Relaxed surfaces of RuIr2Zn9 (R-3m)

Miller indices refer to the conventional cell with roughly a = 5.4 Å, c = 19.6 Å. A slab's termination, or an adsorbate's site, needn't be the most stable one. Unless it was free, the lattice is the bulk crystal's, which may come from another functional.

A (0001) slab with C added as an adsorbate (CIr4Ru2Zn18), relaxed in r2SCAN with the first 16 atoms held:
25
Lattice="5.3188 0 0 -2.6594 4.6062 0 0 0 25.6667" pbc="T T F"
Zn 2.659 0.01 5.916
Zn 1.338 2.298 5.916
Zn 3.98 2.298 5.916
Ir 0 0 6.29
Ru 0 3.071 8.171
Zn 1.334 0.77 8.295
Zn 3.985 0.77 8.295
Zn 2.659 3.066 8.295
Ir 2.659 1.535 10.345
Zn 0 1.584 10.517
Zn -1.288 3.814 10.517
Zn 1.288 3.814 10.517
Zn 1.372 0.792 12.65
Zn 3.947 0.792 12.65
Zn 2.659 3.022 12.65
Ir 0 3.071 12.822
Zn 0 1.52 14.939
Ru 2.659 1.598 14.896
Zn -1.338 3.851 14.858
Zn 1.338 3.851 14.858
Zn 2.659 0.003 16.974
Ir 2.659 4.456 17.074
Zn 1.394 2.32 17.331
Zn 3.925 2.32 17.331
C 0 1.213 18.265

A (0001) slab with C added as an adsorbate (CIr4Ru2Zn18), relaxed in r2SCAN with the first 16 atoms held:
25
Lattice="5.3188 0 0 -2.6594 4.6062 0 0 0 25.6667" pbc="T T F"
Zn 2.659 0.01 5.916
Zn 1.338 2.298 5.916
Zn 3.98 2.298 5.916
Ir 0 0 6.29
Ru 0 3.071 8.171
Zn 1.334 0.77 8.295
Zn 3.985 0.77 8.295
Zn 2.659 3.066 8.295
Ir 2.659 1.535 10.345
Zn 0 1.584 10.517
Zn -1.288 3.814 10.517
Zn 1.288 3.814 10.517
Zn 1.372 0.792 12.65
Zn 3.947 0.792 12.65
Zn 2.659 3.022 12.65
Ir 0 3.071 12.822
Zn 0.055 1.525 14.917
Ru 2.718 1.569 14.88
Zn -1.311 3.892 14.917
Zn 1.358 3.855 14.862
Zn -1.268 2.338 17.054
Zn 2.846 0.041 17.223
Ir 0.114 0.066 17.2
Zn 1.458 2.445 17.223
C 1.206 0.696 18.434

A (0001) slab with C added as an adsorbate (CIr4Ru2Zn18), relaxed in r2SCAN with the first 16 atoms held:
25
Lattice="5.3188 0 0 -2.6594 4.6062 0 0 0 25.6667" pbc="T T F"
Zn 2.659 0.01 5.916
Zn 1.338 2.298 5.916
Zn 3.98 2.298 5.916
Ir 0 0 6.29
Ru 0 3.071 8.171
Zn 1.334 0.77 8.295
Zn 3.985 0.77 8.295
Zn 2.659 3.066 8.295
Ir 2.659 1.535 10.345
Zn 0 1.584 10.517
Zn -1.288 3.814 10.517
Zn 1.288 3.814 10.517
Zn 1.372 0.792 12.65
Zn 3.947 0.792 12.65
Zn 2.659 3.022 12.65
Ir 0 3.071 12.822
Zn 0 1.508 14.913
Ru 2.659 1.535 14.857
Zn -1.353 3.852 14.913
Zn 1.353 3.852 14.913
Zn 2.659 0.002 17.151
Zn 1.332 2.302 17.151
Zn 3.987 2.302 17.151
Ir 0 0 17.517
C 0 0 19.228

A (0001) slab with CH3 added as an adsorbate (CH3Ir4Ru2Zn18, net moment 0.9 μB), relaxed in r2SCAN with the first 16 atoms held:
28
Lattice="5.3188 0 0 -2.6594 4.6062 0 0 0 25.6667" pbc="T T F"
Zn 2.659 0.01 5.916
Zn 1.338 2.298 5.916
Zn 3.98 2.298 5.916
Ir 0 0 6.29
Ru 0 3.071 8.171
Zn 1.334 0.77 8.295
Zn 3.985 0.77 8.295
Zn 2.659 3.066 8.295
Ir 2.659 1.535 10.345
Zn 0 1.584 10.517
Zn -1.288 3.814 10.517
Zn 1.288 3.814 10.517
Zn 1.372 0.792 12.65
Zn 3.947 0.792 12.65
Zn 2.659 3.022 12.65
Ir 0 3.071 12.822
Zn 0 1.513 14.87
Zn -1.349 3.85 14.87
Zn 1.349 3.85 14.87
Ru 2.659 1.535 14.982
Ir 0 0 17.038
Zn -1.315 2.313 17.134
Zn 1.314 2.311 17.134
Zn 0.001 4.588 17.134
C 0 0 19.212
H 0.926 0.414 19.611
H 4.498 0.595 19.611
H 2.555 3.598 19.611
